Relaxed structures from a DFT study of these cases:
- C in place of one Si atom in the top plane of the Si-terminated IrSi(011) surface; axes b < a < c
- C in place of one Si atom 1.5 Å below the Si-terminated IrSi(011) surface; axes b < a < c
- C in place of one Si atom 2.7 Å below the Si-terminated IrSi(011) surface; axes b < a < c
- C in place of one Si atom 4.5 Å below the Si-terminated IrSi(011) surface; axes b < a < c

They can include metastable forms, forms that only their symmetry keeps from distorting, and reference structures, such as a clean host or a free molecule. Many lattices were held, and may come from another functional. Learned potentials proposed many of the starting structures, and made any amorphous part.

A slab (1 C, 32 Ir and 31 Si atoms), relaxed in rev-vdW-DF2 with the first 20 atoms held:
64
Lattice="9.0045 0 0 -2.1388 8.7468 0 0 0 24.1" pbc="T T F"
Si 1.628 0.965 5.5
Si 7.384 2.563 5.5
Si 5.061 5.339 5.5
Si 1.812 6.936 5.5
Ir 3.87 0.513 6.288
Ir 8.356 0.492 6.288
Ir 2.784 4.865 6.288
Ir 7.303 4.887 6.288
Ir 0.675 2.987 6.55
Ir 5.194 3.008 6.55
Ir -0.377 7.381 6.55
Ir 4.108 7.36 6.55
Si 6.166 0.937 7.338
Si 2.918 2.535 7.338
Si 0.594 5.311 7.338
Si 6.351 6.908 7.338
Si 2.835 0.018 8.418
Si 8.591 1.615 8.418
Si 6.268 4.391 8.418
Si 3.02 5.989 8.418
Ir 3.997 3.912 9.233
Ir -1.576 8.286 9.233
Ir 2.961 8.303 9.223
Ir -0.478 3.924 9.258
Ir 5.32 6.403 9.448
Ir 1.89 2.025 9.472
Ir 6.415 2.063 9.462
Ir 0.834 6.435 9.451
Si 4.159 1.593 10.223
Si 1.801 4.352 10.239
Si -1.442 5.957 10.236
Si 5.238 8.724 10.239
Si 0.748 0.692 11.345
Si 4.205 5.066 11.338
Si 1.864 7.849 11.326
Si 7.45 3.456 11.364
Ir -0.412 7.384 12.096
Ir 4.094 7.387 12.088
Ir 0.685 2.996 12.162
Ir 5.177 3.022 12.161
Ir 3.077 1.126 12.278
Ir 7.55 1.134 12.346
Ir 1.976 5.529 12.313
Ir 6.488 5.501 12.335
Si 2.984 3.457 13.117
Si 5.299 0.682 13.197
Si -0.281 5.062 13.17
Si 6.378 7.774 13.175
Si -0.279 2.331 14.301
Si 3.277 6.743 14.285
Si 0.025 8.405 14.262
Si 5.637 4.042 14.362
Ir 2.037 1.943 14.84
Ir 6.496 1.931 15.127
Ir 1.016 6.319 15.135
Ir 5.534 6.278 15.132
Ir 8.904 0.084 15.233
Ir 4.405 0.049 15.292
Ir 3.146 4.449 15.263
Ir -0.84 4.384 15.371
C 1.159 4.394 15.584
Si 4.245 2.412 15.823
Si -1.216 6.798 15.852
Si 4.505 8.344 15.869

A slab (1 C, 32 Ir and 31 Si atoms), relaxed in rev-vdW-DF2 with the first 20 atoms held:
64
Lattice="9.0045 0 0 -2.1388 8.7468 0 0 0 24.1" pbc="T T F"
Si 1.628 0.965 5.5
Si 7.384 2.563 5.5
Si 5.061 5.339 5.5
Si 1.812 6.936 5.5
Ir 3.87 0.513 6.288
Ir 8.356 0.492 6.288
Ir 2.784 4.865 6.288
Ir 7.303 4.887 6.288
Ir 0.675 2.987 6.55
Ir 5.194 3.008 6.55
Ir -0.377 7.381 6.55
Ir 4.108 7.36 6.55
Si 6.166 0.937 7.338
Si 2.918 2.535 7.338
Si 0.594 5.311 7.338
Si 6.351 6.908 7.338
Si 2.835 0.018 8.418
Si 8.591 1.615 8.418
Si 6.268 4.391 8.418
Si 3.02 5.989 8.418
Ir 3.996 3.908 9.219
Ir -1.573 8.281 9.199
Ir -0.486 3.922 9.251
Ir 2.933 8.3 9.261
Ir 1.886 2.028 9.427
Ir 5.329 6.389 9.448
Ir 6.397 2.047 9.475
Ir 0.825 6.432 9.464
Si 1.816 4.348 10.218
Si 5.252 8.7 10.193
Si 4.105 1.587 10.3
Si -1.434 5.971 10.274
Si 0.823 0.624 11.33
Si 7.442 3.447 11.347
Si 4.234 5.023 11.345
Si 1.868 7.822 11.37
Ir 0.702 2.964 12.042
Ir 4.13 7.359 12.066
Ir 5.195 2.98 12.188
Ir -0.37 7.35 12.221
Ir 7.569 1.11 12.273
Ir 2.006 5.477 12.308
Ir 6.525 5.467 12.391
Ir 3.108 1.085 12.474
Si 5.383 0.644 13.199
Si 3 3.441 13.181
Si -0.234 4.974 13.196
Si 6.405 7.78 13.223
Si -0.215 2.115 14.144
Si 3.347 6.71 14.252
Si 5.783 3.99 14.383
Si 0.073 8.413 14.397
Ir 6.602 1.827 15.126
Ir 1.982 2.162 15.132
Ir 1.102 6.174 15.082
Ir 5.608 6.255 15.171
Ir 0.015 0.009 15.344
Ir 3.402 4.464 15.308
Ir 2.322 8.742 15.261
Ir -0.639 4.131 15.385
C 1.401 4.203 15.543
Si 4.372 2.359 15.819
Si -1.12 6.593 15.794
Si 4.561 8.277 15.941

A slab (1 C, 32 Ir and 31 Si atoms), relaxed in rev-vdW-DF2 with the first 20 atoms held:
64
Lattice="9.0045 0 0 -2.1388 8.7468 0 0 0 24.1" pbc="T T F"
Si 1.628 0.965 5.5
Si 7.384 2.563 5.5
Si 5.061 5.339 5.5
Si 1.812 6.936 5.5
Ir 3.87 0.513 6.288
Ir 8.356 0.492 6.288
Ir 2.784 4.865 6.288
Ir 7.303 4.887 6.288
Ir 0.675 2.987 6.55
Ir 5.194 3.008 6.55
Ir -0.377 7.381 6.55
Ir 4.108 7.36 6.55
Si 6.166 0.937 7.338
Si 2.918 2.535 7.338
Si 0.594 5.311 7.338
Si 6.351 6.908 7.338
Si 2.835 0.018 8.418
Si 8.591 1.615 8.418
Si 6.268 4.391 8.418
Si 3.02 5.989 8.418
Ir -0.486 3.937 9.241
Ir 4.005 3.906 9.236
Ir -1.576 8.285 9.243
Ir 2.949 8.305 9.249
Ir 6.407 2.065 9.443
Ir 0.852 6.432 9.44
Ir 1.881 2.024 9.454
Ir 5.315 6.406 9.473
Si 4.136 1.589 10.229
Si 1.802 4.344 10.234
Si -1.423 5.974 10.249
Si 5.231 8.734 10.258
Si 7.429 3.445 11.333
Si 4.193 5.075 11.337
Si 0.766 0.66 11.378
Si 1.879 7.819 11.356
Ir 0.669 3.005 12.12
Ir 5.162 2.98 12.118
Ir -0.396 7.287 12.082
Ir 3.026 1.106 12.243
Ir 4.115 7.392 12.19
Ir 2.009 5.496 12.325
Ir 6.462 5.482 12.323
Ir 7.578 1.111 12.366
Si 5.229 0.663 13.133
Si 2.948 3.397 13.102
Si -0.286 5.038 13.106
Si 6.483 7.82 13.142
Si 5.405 4.173 14.241
Si -0.404 2.483 14.265
Si 2.974 6.892 14.296
Ir 6.302 1.907 14.932
Ir 0.73 6.32 14.895
Ir 5.32 6.549 14.923
Ir 1.894 2.126 15.046
Ir 3.214 4.585 15.136
Ir -0.041 0.204 15.214
Ir 3.977 0.172 15.195
Ir 7.602 4.496 15.155
C 1.954 0.169 15.274
Si -1.397 6.821 15.706
Si 4.214 2.561 15.831
Si 0.878 4.15 15.791
Si 4.274 8.478 15.81

A slab (1 C, 32 Ir and 31 Si atoms), relaxed in rev-vdW-DF2 with the first 20 atoms held:
64
Lattice="9.0045 0 0 -2.1388 8.7468 0 0 0 24.1" pbc="T T F"
Si 1.628 0.965 5.5
Si 7.384 2.563 5.5
Si 5.061 5.339 5.5
Si 1.812 6.936 5.5
Ir 3.87 0.513 6.288
Ir 8.356 0.492 6.288
Ir 2.784 4.865 6.288
Ir 7.303 4.887 6.288
Ir 0.675 2.987 6.55
Ir 5.194 3.008 6.55
Ir -0.377 7.381 6.55
Ir 4.108 7.36 6.55
Si 6.166 0.937 7.338
Si 2.918 2.535 7.338
Si 0.594 5.311 7.338
Si 6.351 6.908 7.338
Si 2.835 0.018 8.418
Si 8.591 1.615 8.418
Si 6.268 4.391 8.418
Si 3.02 5.989 8.418
Ir -0.48 3.938 9.204
Ir 3.996 3.902 9.224
Ir -1.569 8.283 9.21
Ir 2.945 8.301 9.261
Ir 1.887 2.015 9.443
Ir 5.305 6.405 9.425
Ir 6.415 2.058 9.467
Ir 0.822 6.445 9.484
Si 4.133 1.591 10.231
Si 1.796 4.33 10.215
Si -1.436 6.01 10.24
Si 5.256 8.718 10.196
Si 7.469 3.474 11.316
Si 4.188 5.085 11.316
Si 0.824 0.547 11.395
Si 1.725 7.841 11.356
Ir 4.047 7.4 11.994
Ir 0.686 2.976 12.078
Ir 5.172 3.057 12.076
Ir 7.551 1.146 12.263
Ir 6.576 5.528 12.32
Ir 1.934 5.554 12.281
Ir 3.061 1.152 12.351
Ir -0.382 7.559 13
Si 6.179 7.745 13.143
Si 5.352 0.709 13.181
Si 2.976 3.475 13.174
Si -0.256 4.99 13.184
C 2.676 0.056 14.232
Si 3.336 6.659 14.247
Si -0.111 2.302 14.282
Si 5.664 3.9 14.312
Ir 1.096 6.107 15.001
Ir 0.002 0.01 15.095
Ir 2.224 1.843 15.063
Ir 6.613 1.786 15.133
Ir 5.603 6.222 15.08
Ir 2.301 8.703 15.243
Ir 7.919 4.31 15.278
Ir 3.458 4.378 15.299
Si -1.075 6.731 15.588
Si 4.646 8.24 15.837
Si 4.46 2.323 15.915
Si 1.166 3.891 15.861

A slab (1 C, 32 Ir and 31 Si atoms), relaxed in rev-vdW-DF2 with the first 20 atoms held:
64
Lattice="9.0045 0 0 -2.1388 8.7468 0 0 0 24.1" pbc="T T F"
Si 1.628 0.965 5.5
Si 7.384 2.563 5.5
Si 5.061 5.339 5.5
Si 1.812 6.936 5.5
Ir 3.87 0.513 6.288
Ir 8.356 0.492 6.288
Ir 2.784 4.865 6.288
Ir 7.303 4.887 6.288
Ir 0.675 2.987 6.55
Ir 5.194 3.008 6.55
Ir -0.377 7.381 6.55
Ir 4.108 7.36 6.55
Si 6.166 0.937 7.338
Si 2.918 2.535 7.338
Si 0.594 5.311 7.338
Si 6.351 6.908 7.338
Si 2.835 0.018 8.418
Si 8.591 1.615 8.418
Si 6.268 4.391 8.418
Si 3.02 5.989 8.418
Ir -1.571 8.273 9.232
Ir 2.95 8.31 9.241
Ir -0.482 3.915 9.258
Ir 3.999 3.899 9.258
Ir 1.878 2.027 9.429
Ir 5.315 6.399 9.444
Ir 6.396 2.062 9.458
Ir 0.857 6.41 9.487
Si 4.126 1.599 10.241
Si 1.823 4.335 10.244
Si -1.433 5.953 10.208
Si 5.247 8.742 10.221
Si 0.734 0.702 11.321
Si 7.38 3.464 11.342
Si 1.848 7.868 11.33
Si 4.162 5.085 11.376
Ir 4.118 7.452 12.021
Ir 5.131 3.05 12.148
Ir 0.718 3.06 12.055
Ir -0.434 7.414 12.072
Ir 3.017 1.167 12.323
Ir 7.581 1.178 12.348
Ir 6.496 5.509 12.278
Ir 1.963 5.636 12.271
Si 5.307 0.695 13.17
Si -0.265 5.051 13.174
Si 6.387 7.79 13.177
C 2.317 2.844 13.287
Si 3.293 6.687 14.208
Si -0.203 2.251 14.31
Si 5.775 3.935 14.283
Ir 3.364 4.209 14.293
Si 0.06 8.246 14.29
Ir 2.106 1.825 15.042
Ir 1.065 6.106 15.049
Ir 5.554 6.224 15
Ir 6.583 1.796 15.16
Ir 2.305 8.688 15.23
Ir 7.923 4.319 15.293
Ir 6.849 8.718 15.299
Si 4.347 2.356 15.66
Si 1.214 3.861 15.833
Si -1.158 6.649 15.822
Si 4.544 8.229 15.832

A slab (1 C, 32 Ir and 31 Si atoms), relaxed in rev-vdW-DF2 with the first 20 atoms held:
64
Lattice="9.0045 0 0 -2.1388 8.7468 0 0 0 24.1" pbc="T T F"
Si 1.628 0.965 5.5
Si 7.384 2.563 5.5
Si 5.061 5.339 5.5
Si 1.812 6.936 5.5
Ir 3.87 0.513 6.288
Ir 8.356 0.492 6.288
Ir 2.784 4.865 6.288
Ir 7.303 4.887 6.288
Ir 0.675 2.987 6.55
Ir 5.194 3.008 6.55
Ir -0.377 7.381 6.55
Ir 4.108 7.36 6.55
Si 6.166 0.937 7.338
Si 2.918 2.535 7.338
Si 0.594 5.311 7.338
Si 6.351 6.908 7.338
Si 2.835 0.018 8.418
Si 8.591 1.615 8.418
Si 6.268 4.391 8.418
Si 3.02 5.989 8.418
Ir -0.484 3.918 9.207
Ir 4.01 3.939 9.21
Ir 2.95 8.294 9.21
Ir 1.914 2.04 9.385
Ir 6.376 2.081 9.436
Ir 5.347 6.419 9.444
Ir -1.562 8.391 9.439
Ir 0.828 6.432 9.466
Si 1.801 4.313 10.211
Si -1.435 5.958 10.236
Si 5.179 8.728 10.217
Si 4.111 1.578 10.261
Si 7.531 3.391 11.338
Si 4.26 4.959 11.343
Si 1.892 7.778 11.33
C 0.551 0.544 11.389
Ir 0.761 2.708 12.009
Ir -0.503 7.57 12.004
Ir 4.128 7.261 12.099
Ir 5.278 2.956 12.176
Ir 7.668 0.983 12.316
Ir 1.979 5.384 12.299
Ir 6.598 5.449 12.337
Ir 3.206 1.048 12.391
Si 5.393 0.581 13.146
Si 2.998 3.348 13.177
Si -0.203 5.01 13.16
Si 6.394 7.701 13.249
Si -0.165 2.294 14.264
Si 5.625 3.997 14.337
Si 3.258 6.657 14.302
Si 0.025 8.316 14.26
Ir 6.551 1.818 14.955
Ir 2.118 1.888 15.043
Ir 0.991 6.193 15.052
Ir 5.556 6.283 15.11
Ir 7.881 4.344 15.22
Ir 2.279 8.717 15.208
Ir 8.973 0.05 15.297
Ir 3.399 4.401 15.265
Si 4.376 2.31 15.815
Si 1.108 3.89 15.824
Si -1.187 6.704 15.843
Si 4.522 8.303 15.843

A slab (1 C, 32 Ir and 31 Si atoms), relaxed in rev-vdW-DF2 with the first 20 atoms held:
64
Lattice="9.0045 0 0 -2.1388 8.7468 0 0 0 24.1" pbc="T T F"
Si 1.628 0.965 5.5
Si 7.384 2.563 5.5
Si 5.061 5.339 5.5
Si 1.812 6.936 5.5
Ir 3.87 0.513 6.288
Ir 8.356 0.492 6.288
Ir 2.784 4.865 6.288
Ir 7.303 4.887 6.288
Ir 0.675 2.987 6.55
Ir 5.194 3.008 6.55
Ir -0.377 7.381 6.55
Ir 4.108 7.36 6.55
Si 6.166 0.937 7.338
Si 2.918 2.535 7.338
Si 0.594 5.311 7.338
Si 6.351 6.908 7.338
Si 2.835 0.018 8.418
Si 8.591 1.615 8.418
Si 6.268 4.391 8.418
Si 3.02 5.989 8.418
Ir -0.45 3.922 9.235
Ir 4.005 3.953 9.227
Ir 2.994 8.29 9.259
Ir 6.405 2.078 9.45
Ir 0.798 6.49 9.414
Ir 1.961 2.05 9.515
Ir 5.376 6.433 9.485
Ir -1.538 8.422 9.575
Si 4.186 1.565 10.201
Si 1.788 4.403 10.219
Si -1.425 5.948 10.226
Si 7.357 0.009 10.323
C 1.034 0.988 11.125
Si 7.357 3.414 11.32
Si 4.13 5.068 11.343
Si 1.817 7.808 11.332
Ir 0.594 2.878 11.956
Ir 5.045 2.959 12.065
Ir -0.458 7.301 12.077
Ir 2.845 1.111 12.164
Ir 4.004 7.361 12.159
Ir 6.41 5.443 12.273
Ir 7.413 1.114 12.413
Ir 1.951 5.407 12.352
Si 6.376 7.807 13.048
Si -0.325 5.015 13.069
Si 5.189 0.713 13.2
Si 2.864 3.355 13.179
Si -0.332 2.402 14.22
Si -0.083 8.486 14.244
Si 5.432 4.026 14.258
Si 3.043 6.789 14.316
Ir 0.776 6.305 14.921
Ir 5.38 6.394 14.875
Ir 1.961 2.012 15.049
Ir 8.8 0.15 15.12
Ir 6.384 1.938 15.113
Ir 7.686 4.446 15.13
Ir 3.229 4.518 15.211
Ir 4.263 0.087 15.271
Si -1.398 6.814 15.732
Si 0.923 4.029 15.772
Si 4.399 8.372 15.796
Si 4.199 2.451 15.866
